Relaxed crystal structures

RbIO4 (I41/a), relaxed in PBE0:
{"group": "I4_1/a", "origin": 2, "cell": {"a": 6.016, "c": 13.129}, "sites": [["Rb", "4a", 0, 0.25, 0.125], ["I", "4b", 0, 0.25, 0.625], ["O", "16f", 0.1213, 0.0406, 0.7009]]}

ZrSiO4 (I41/a), relaxed in PBE0:
{"group": "I4_1/a", "origin": 2, "cell": {"a": 4.728, "c": 10.493}, "sites": [["Zr", "4a", 0, 0.25, 0.125], ["Si", "4b", 0, 0.25, 0.625], ["O", "16f", 0.1573, -0.0091, 0.7025]]}

RbClO4 (I41/amd), relaxed in PBE0:
{"group": "I4_1/amd", "origin": 2, "cell": {"a": 5.406, "c": 14.112}, "sites": [["Rb", "4a", 0, 0.75, 0.125], ["Cl", "4b", 0, 0.25, 0.375], ["O", "16h", 0, 0.0317, 0.3168]]}

NaClO4 (I41/a), relaxed in PBE0:
{"group": "I4_1/a", "origin": 2, "cell": {"a": 4.874, "c": 13.421}, "sites": [["Na", "4a", 0, 0.25, 0.125], ["Cl", "4b", 0, 0.25, 0.625], ["O", "16f", 0.1145, 0.0363, 0.6859]]}

KClO4 (I41/a), relaxed in PBE0:
{"group": "I4_1/a", "origin": 2, "cell": {"a": 5.308, "c": 13.34}, "sites": [["K", "4a", 0, 0.25, 0.125], ["Cl", "4b", 0, 0.25, 0.625], ["O", "16f", 0.0589, 0.0358, 0.6865]]}

ThSiO4 (I41/a), relaxed in PBE0:
{"group": "I4_1/a", "origin": 2, "cell": {"a": 4.992, "c": 11.518}, "sites": [["Th", "4a", 0, 0.25, 0.125], ["Si", "4b", 0, 0.25, 0.625], ["O", "16f", 0.131, 0.0018, 0.6997]]}

CaBeCl4 (I41/a), relaxed in PBE0:
{"group": "I4_1/a", "origin": 2, "cell": {"a": 6.04, "c": 14.192}, "sites": [["Ca", "4a", 0, 0.25, 0.125], ["Be", "4b", 0, 0.25, 0.625], ["Cl", "16f", 0.1466, 0.0005, 0.6997]]}

CsClO4 (I41/amd), relaxed in PBE0:
{"group": "I4_1/amd", "origin": 2, "cell": {"a": 5.619, "c": 14.811}, "sites": [["Cs", "4a", 0, 0.75, 0.125], ["Cl", "4b", 0, 0.25, 0.375], ["O", "16h", 0, 0.0401, 0.3194]]}

ThGeO4 (I41/a), relaxed in PBE0:
{"group": "I4_1/a", "origin": 2, "cell": {"a": 5.141, "c": 11.518}, "sites": [["Th", "4a", 0, 0.25, 0.125], ["Ge", "4b", 0, 0.25, 0.625], ["O", "16f", 0.1489, -0.0049, 0.7036]]}
